Relaxed surfaces of KTi3N3O (P4/nmm)

Miller indices refer to the conventional cell with roughly a = 4.2 Å, c = 12.1 Å. A slab's termination, or an adsorbate's site, needn't be the most stable one. Unless it was free, the lattice is the bulk crystal's, which may come from another functional.

A (001) slab (2 K, 6 N, 2 O and 6 Ti atoms), relaxed in r2SCAN:
16
Lattice="4.0855 0 0 0 4.0855 0 0 0 25.5773" pbc="T T F"
K 3.064 3.064 7.685
O 1.021 1.021 8.275
Ti 1.021 1.021 10.026
N 3.064 1.021 10.561
N 1.021 3.064 10.561
Ti 3.064 3.064 10.783
N 1.021 1.021 12.798
Ti 3.064 1.021 12.789
Ti 1.021 3.064 12.789
N 3.064 3.064 12.779
Ti 1.021 1.021 14.794
N 3.064 1.021 15.016
N 1.021 3.064 15.016
Ti 3.064 3.064 15.551
O 3.064 3.064 17.302
K 1.021 1.021 17.892

A (101) slab (6 K, 18 N, 6 O and 18 Ti atoms), relaxed in r2SCAN:
48
Lattice="4.0855 0 0 0 12.844 0 0 0 26.6604" pbc="T T F"
N 3.064 3.563 7.81
Ti 1.021 3.674 7.983
K 3.064 10.414 8.291
N 1.021 5.605 8.409
Ti 3.064 5.533 8.576
O 3.064 0.498 9.117
N 3.064 7.514 9.269
Ti 1.021 7.736 9.432
Ti 3.064 2.187 9.52
O 1.021 9.563 9.607
N 1.021 2.773 9.695
Ti 1.021 4.846 10.446
N 3.064 4.891 10.434
K 1.021 12.24 10.546
Ti 3.064 6.721 11.163
N 1.021 6.972 11.228
N 3.064 2.108 11.619
Ti 1.021 2.281 11.687
K 3.064 9.553 11.991
Ti 3.064 4.122 12.347
N 1.021 4.152 12.383
O 3.064 12.044 12.786
N 3.064 6.279 13.155
Ti 3.064 0.881 13.342
Ti 1.021 6.764 13.318
N 1.021 1.367 13.505
O 1.021 8.446 13.874
Ti 1.021 3.524 14.313
N 3.064 3.494 14.278
K 1.021 10.937 14.669
Ti 3.064 5.364 14.973
N 1.021 5.537 15.041
N 3.064 0.674 15.432
Ti 1.021 0.925 15.498
K 3.064 8.249 16.115
N 1.021 2.755 16.227
Ti 3.064 2.8 16.215
N 3.064 4.873 16.965
Ti 1.021 5.459 17.141
O 3.064 10.927 17.053
Ti 3.064 12.753 17.229
N 1.021 0.131 17.391
O 1.021 7.148 17.543
Ti 1.021 2.113 18.085
N 3.064 2.041 18.252
K 1.021 10.075 18.37
Ti 3.064 3.972 18.677
N 1.021 4.083 18.85

A (102) slab (8 K, 24 N, 8 O and 24 Ti atoms), relaxed in r2SCAN:
64
Lattice="4.0855 0 0 0 14.6643 0 0 0 29.9161" pbc="T T F"
N 3.064 3.086 7.916
Ti 1.021 3.11 8.11
O 3.064 14.631 8.183
K 1.021 13.211 8.342
N 1.021 4.804 9.107
Ti 3.064 1.343 9.207
Ti 3.064 4.695 9.237
N 1.021 1.765 9.511
K 3.064 9.269 10.077
N 3.064 6.365 10.452
Ti 1.021 6.513 10.649
Ti 1.021 3.469 10.847
N 3.064 3.518 10.791
N 3.064 0.484 11.162
Ti 1.021 0.628 11.255
O 1.021 8.225 11.29
O 3.064 11.995 11.576
Ti 3.064 5.054 12.043
N 1.021 5.288 12.168
N 1.021 2.237 12.458
Ti 3.064 2.272 12.453
Ti 3.064 13.484 12.476
K 1.021 10.533 12.707
N 1.021 13.942 12.809
K 3.064 7.585 13.451
N 3.064 4.054 13.809
Ti 1.021 1.121 14.124
N 3.064 1.105 14.147
Ti 1.021 4.508 14.117
N 3.064 12.807 14.483
Ti 1.021 12.952 14.605
O 3.064 9.72 14.8
O 1.021 5.95 15.116
Ti 3.064 2.718 15.312
N 1.021 2.863 15.433
Ti 3.064 11.162 15.799
Ti 3.064 14.549 15.792
N 1.021 14.565 15.769
N 1.021 11.616 16.107
K 1.021 8.085 16.466
N 3.064 1.728 17.107
K 3.064 5.137 17.21
Ti 1.021 2.186 17.44
Ti 1.021 13.397 17.463
N 3.064 13.433 17.458
N 3.064 10.382 17.748
Ti 1.021 10.615 17.873
O 1.021 3.675 18.34
O 3.064 7.444 18.626
Ti 3.064 0.377 18.662
N 1.021 0.521 18.754
N 1.021 12.151 19.125
Ti 3.064 12.201 19.069
Ti 3.064 9.157 19.267
N 1.021 9.304 19.464
K 1.021 6.4 19.839
N 3.064 13.905 20.405
Ti 1.021 10.975 20.679
Ti 1.021 14.327 20.709
N 3.064 10.866 20.809
K 3.064 2.459 21.574
O 1.021 1.038 21.733
Ti 3.064 12.56 21.806
N 1.021 12.583 22

A (201) slab (12 K, 36 N, 12 O and 36 Ti atoms), relaxed in r2SCAN with the first 36 atoms held:
96
Lattice="4.0855 0 0 0 24.694 0 0 0 28.3847" pbc="T T F"
N 1.021 5.161 12.178
Ti 3.064 5.16 12.178
Ti 1.021 17.507 12.178
N 3.064 17.506 12.178
N 3.064 7.356 12.546
Ti 3.064 19.473 12.508
N 1.021 19.703 12.546
Ti 1.021 7.862 12.631
O 1.021 9.609 12.924
K 3.064 22.446 13.006
O 3.064 0.372 13.446
K 1.021 12.229 13.364
Ti 3.064 2.119 13.739
N 1.021 2.625 13.824
N 3.064 14.972 13.824
Ti 1.021 15.202 13.862
Ti 1.021 4.822 14.192
N 3.064 4.821 14.192
N 1.021 17.17 14.193
Ti 3.064 17.169 14.192
Ti 3.064 6.788 14.522
N 1.021 7.018 14.561
N 3.064 19.365 14.561
Ti 1.021 19.871 14.646
O 1.021 21.618 14.939
K 3.064 9.761 15.021
K 1.021 24.238 15.378
O 3.064 12.381 15.46
N 3.064 2.287 15.838
Ti 3.064 14.128 15.754
N 1.021 14.634 15.838
Ti 1.021 2.517 15.877
N 1.021 4.485 16.207
Ti 3.064 4.484 16.207
Ti 1.021 16.831 16.207
N 3.064 16.83 16.207
N 3.064 3.703 7.792
Ti 1.021 3.825 7.937
N 1.021 5.749 8.036
Ti 3.064 5.831 8.204
N 3.064 7.909 8.546
Ti 1.021 8.4 8.736
O 1.021 10.114 9.072
K 3.064 22.745 9.178
K 1.021 12.721 9.469
O 3.064 0.972 9.637
Ti 3.064 2.71 9.74
N 1.021 3.304 9.792
N 3.064 15.798 9.754
Ti 1.021 15.996 9.945
N 1.021 17.95 10.031
N 3.064 5.501 10.129
Ti 1.021 5.492 10.169
Ti 3.064 17.892 10.217
Ti 3.064 7.44 10.517
N 1.021 7.665 10.548
N 3.064 19.949 10.536
O 1.021 22.035 10.581
Ti 1.021 20.202 10.662
K 3.064 10.377 10.959
K 1.021 0.15 11.193
O 3.064 13.075 11.349
Ti 3.064 14.824 11.711
N 3.064 2.994 11.822
N 1.021 15.346 11.794
Ti 1.021 3.182 11.857
Ti 3.064 18.809 16.528
N 3.064 6.645 16.59
N 1.021 18.996 16.563
Ti 1.021 7.167 16.673
O 1.021 8.915 17.035
K 3.064 21.84 17.192
K 1.021 11.613 17.426
Ti 3.064 1.788 17.723
N 1.021 2.041 17.849
N 3.064 14.326 17.837
O 3.064 24.649 17.804
Ti 1.021 14.55 17.868
Ti 1.021 4.098 18.168
Ti 3.064 16.498 18.215
N 1.021 16.489 18.256
N 3.064 4.04 18.354
Ti 3.064 5.995 18.439
N 1.021 6.192 18.63
N 3.064 18.687 18.592
Ti 1.021 19.28 18.645
O 1.021 21.019 18.747
K 3.064 9.269 18.915
K 1.021 23.94 19.207
O 3.064 11.876 19.313
Ti 3.064 13.591 19.649
N 1.021 14.082 19.838
Ti 1.021 16.159 20.181
N 3.064 16.241 20.348
Ti 3.064 18.165 20.447
N 1.021 18.287 20.592

A (203) slab (12 K, 36 N, 12 O and 36 Ti atoms), relaxed in r2SCAN with the first 40 atoms held:
96
Lattice="4.0855 0 0 0 27.264 0 0 0 28.511" pbc="T T F"
K 1.021 11.382 12.004
O 3.064 25.458 12.227
N 1.021 3.144 12.431
Ti 3.064 3.143 12.431
Ti 1.021 16.775 12.431
N 3.064 16.774 12.43
O 1.021 21.723 12.634
K 3.064 8.535 12.858
Ti 3.064 27.041 13.024
N 1.021 0.235 13.254
N 3.064 13.867 13.254
Ti 3.064 18.556 13.327
N 3.064 5.132 13.432
Ti 1.021 14.075 13.359
N 1.021 18.764 13.432
Ti 1.021 5.59 13.663
K 1.021 24.096 13.829
O 3.064 10.908 14.052
Ti 1.021 2.224 14.255
N 3.064 2.223 14.255
N 1.021 15.857 14.256
Ti 3.064 15.856 14.255
O 1.021 7.173 14.459
K 3.064 21.249 14.682
Ti 3.064 12.491 14.848
N 1.021 12.948 15.079
N 3.064 26.58 15.079
Ti 3.064 4.005 15.152
Ti 1.021 26.789 15.184
N 1.021 4.214 15.257
N 3.064 17.846 15.257
Ti 1.021 18.304 15.487
K 1.021 9.546 15.653
O 3.064 23.622 15.877
N 1.021 1.307 16.081
Ti 3.064 1.306 16.08
Ti 1.021 14.938 16.08
N 3.064 14.937 16.08
O 1.021 19.887 16.284
K 3.064 6.698 16.507
N 3.064 3.258 7.831
Ti 1.021 3.316 8.011
O 3.064 0.188 8.643
N 1.021 5.153 8.706
Ti 3.064 5.073 8.857
K 1.021 26.122 9.307
Ti 3.064 1.733 9.381
K 3.064 10.06 9.382
N 1.021 2.199 9.606
N 3.064 15.821 9.661
N 3.064 6.947 9.801
Ti 1.021 15.888 9.83
Ti 1.021 7.167 10.019
O 1.021 8.92 10.529
N 1.021 17.712 10.497
Ti 1.021 4.118 10.623
N 3.064 4.147 10.599
O 3.064 12.619 10.593
Ti 3.064 17.666 10.665
Ti 3.064 14.244 11.205
K 3.064 22.741 11.287
N 3.064 1.221 11.441
N 1.021 14.807 11.434
Ti 1.021 1.361 11.524
Ti 3.064 5.874 11.553
N 3.064 19.696 11.636
N 1.021 6.114 11.653
Ti 1.021 20 11.947
Ti 3.064 25.344 16.564
N 3.064 11.967 16.858
N 1.021 25.649 16.875
Ti 1.021 12.207 16.958
Ti 3.064 16.72 16.987
N 3.064 3.274 17.077
N 1.021 16.86 17.07
K 1.021 22.604 17.224
Ti 1.021 3.836 17.306
Ti 1.021 0.415 17.846
O 1.021 5.462 17.918
N 1.021 13.934 17.912
Ti 3.064 13.963 17.888
N 3.064 0.369 18.014
O 3.064 9.161 17.982
Ti 3.064 10.914 18.492
Ti 3.064 2.192 18.681
N 1.021 11.134 18.71
N 1.021 2.26 18.85
N 3.064 15.882 18.905
K 1.021 8.021 19.129
Ti 1.021 16.348 19.13
K 3.064 19.223 19.204
Ti 1.021 13.007 19.654
N 3.064 12.928 19.805
O 1.021 17.893 19.868
Ti 3.064 14.764 20.5
N 1.021 14.822 20.68

A (100) slab (6 K, 18 N, 6 O and 18 Ti atoms), relaxed in r2SCAN with the first 16 atoms held:
48
Lattice="4.0855 0 0 0 12.1769 0 0 0 25.7738" pbc="T T F"
K 3.064 1.08 11.866
N 1.021 3.861 11.866
Ti 3.064 4.095 11.866
Ti 1.021 6.088 11.866
N 3.064 6.089 11.866
N 1.021 8.316 11.866
Ti 3.064 8.828 11.866
O 3.064 10.6 11.866
O 1.021 1.577 13.908
Ti 1.021 3.348 13.908
N 3.064 3.861 13.908
N 1.021 6.087 13.908
Ti 3.064 6.088 13.908
Ti 1.021 8.082 13.908
N 3.064 8.316 13.908
K 1.021 11.097 13.908
N 3.064 6.135 7.646
N 1.021 4.001 7.697
Ti 1.021 6.214 7.809
N 1.021 8.272 7.848
K 3.064 0.939 7.932
Ti 3.064 4.224 7.852
Ti 3.064 8.746 7.945
O 3.064 10.495 7.989
O 1.021 1.597 9.737
Ti 1.021 3.381 9.797
N 3.064 3.917 9.78
N 1.021 6.115 9.777
Ti 3.064 6.115 9.819
K 1.021 11.055 9.791
Ti 1.021 8.092 9.865
N 3.064 8.317 9.854
N 1.021 3.859 15.92
Ti 3.064 4.085 15.908
K 3.064 1.122 15.983
Ti 1.021 6.062 15.955
N 3.064 6.062 15.996
N 1.021 8.26 15.994
Ti 3.064 8.796 15.976
O 3.064 10.58 16.036
O 1.021 1.682 17.785
Ti 1.021 3.431 17.828
K 1.021 11.238 17.842
N 3.064 3.905 17.926
Ti 1.021 7.953 17.922
Ti 3.064 5.963 17.965
N 1.021 6.042 18.128
N 3.064 8.176 18.076
